Relaxed surfaces of MnPdGe (P-62m)

Miller indices refer to the conventional cell with roughly a = 6.6 Å, c = 3.6 Å. A slab's termination, or an adsorbate's site, needn't be the most stable one. Unless it was free, the lattice is the bulk crystal's, which may come from another functional.

A (0001) slab with H added as an adsorbate (9 Ge, 1 H, 9 Mn and 9 Pd atoms, net moment 32.7 μB), relaxed in RPBE with the first 18 atoms held:
28
Lattice="6.7817 0 0 -3.3909 5.8732 0 0 0 23.161" pbc="T T F"
Ge 3.391 1.958 5.888
Ge 0 3.915 5.888
Pd 1.855 0 6.023
Pd -0.928 1.607 6.023
Pd 2.463 4.267 6.023
Ge 0 0 7.627
Mn 4.04 0 7.647
Mn 1.371 2.374 7.647
Mn -2.02 3.499 7.647
Pd 1.817 0 9.442
Pd -0.909 1.574 9.442
Ge 3.391 1.958 9.442
Ge 0 3.915 9.442
Pd 2.482 4.299 9.442
Ge 0 0 11.219
Mn 4.068 0 11.219
Mn 1.357 2.35 11.219
Mn -2.034 3.523 11.219
Ge -0.005 3.984 12.842
Pd 5.837 1.571 12.884
Pd 1.734 0.096 13.122
Pd 2.539 4.34 13.09
Ge 3.347 2.011 13.199
Mn 0.777 5.836 14.548
Mn 0.941 2.43 14.695
Mn -1.839 3.617 14.67
Ge 3.378 5.856 15.107
H -0.363 3.231 15.698

A (0001) slab with H added as an adsorbate (9 Ge, 1 H, 9 Mn and 9 Pd atoms, net moment 33.2 μB), relaxed in RPBE with the first 18 atoms held:
28
Lattice="6.7817 0 0 -3.3909 5.8732 0 0 0 23.161" pbc="T T F"
Ge 3.391 1.958 5.888
Ge 0 3.915 5.888
Pd 1.855 0 6.023
Pd -0.928 1.607 6.023
Pd 2.463 4.267 6.023
Ge 0 0 7.627
Mn 4.04 0 7.647
Mn 1.371 2.374 7.647
Mn -2.02 3.499 7.647
Pd 1.817 0 9.442
Pd -0.909 1.574 9.442
Ge 3.391 1.958 9.442
Ge 0 3.915 9.442
Pd 2.482 4.299 9.442
Ge 0 0 11.219
Mn 4.068 0 11.219
Mn 1.357 2.35 11.219
Mn -2.034 3.523 11.219
Pd 2.473 4.283 12.892
Ge 3.391 1.919 13.02
Ge -0.034 3.896 13.02
Pd 5.9 1.5 13.108
Pd -1.651 5.86 13.108
Mn 1.348 2.335 14.617
Mn 4.636 3.606 14.572
Mn 0.805 5.818 14.572
Ge 0.015 0.026 15.202
H 0.81 1.404 16.054

A (0001) slab with H added as an adsorbate (9 Ge, 1 H, 9 Mn and 9 Pd atoms, net moment 32.8 μB), relaxed in RPBE with the first 18 atoms held:
28
Lattice="6.7817 0 0 -3.3909 5.8732 0 0 0 23.161" pbc="T T F"
Ge 3.391 1.958 5.888
Ge 0 3.915 5.888
Pd 1.855 0 6.023
Pd -0.928 1.607 6.023
Pd 2.463 4.267 6.023
Ge 0 0 7.627
Mn 4.04 0 7.647
Mn 1.371 2.374 7.647
Mn -2.02 3.499 7.647
Pd 1.817 0 9.442
Pd -0.909 1.574 9.442
Ge 3.391 1.958 9.442
Ge 0 3.915 9.442
Pd 2.482 4.299 9.442
Ge 0 0 11.219
Mn 4.068 0 11.219
Mn 1.357 2.35 11.219
Mn -2.034 3.523 11.219
Ge 0 3.915 12.764
Pd 1.768 0.079 13.042
Pd 5.829 1.492 13.042
Pd 2.576 4.302 13.042
Ge 3.391 1.958 13.352
Mn 1.065 2.481 14.665
Mn -1.775 3.71 14.665
Mn 0.71 5.555 14.665
Ge 0 0 15.09
H 0 3.915 15.578

A (0001) slab (9 Ge, 9 Mn and 9 Pd atoms, net moment 33.1 μB), relaxed in RPBE with the first 18 atoms held:
27
Lattice="6.7817 0 0 -3.3909 5.8732 0 0 0 23.161" pbc="T T F"
Ge 3.391 1.958 5.888
Ge 0 3.915 5.888
Pd 1.855 0 6.023
Pd -0.928 1.607 6.023
Pd 2.463 4.267 6.023
Ge 0 0 7.627
Mn 4.04 0 7.647
Mn 1.371 2.374 7.647
Mn -2.02 3.499 7.647
Pd 1.817 0 9.442
Pd -0.909 1.574 9.442
Ge 3.391 1.958 9.442
Ge 0 3.915 9.442
Pd 2.482 4.299 9.442
Ge 0 0 11.219
Mn 4.068 0 11.219
Mn 1.357 2.35 11.219
Mn -2.034 3.523 11.219
Ge 3.393 1.954 12.994
Ge 0.002 3.911 12.988
Pd 2.507 4.33 13.04
Pd -1.612 5.87 13.043
Pd 5.895 1.532 13.053
Mn 1.307 2.258 14.557
Mn -2.08 3.61 14.554
Mn 0.781 5.863 14.557
Ge 3.391 5.87 15.142
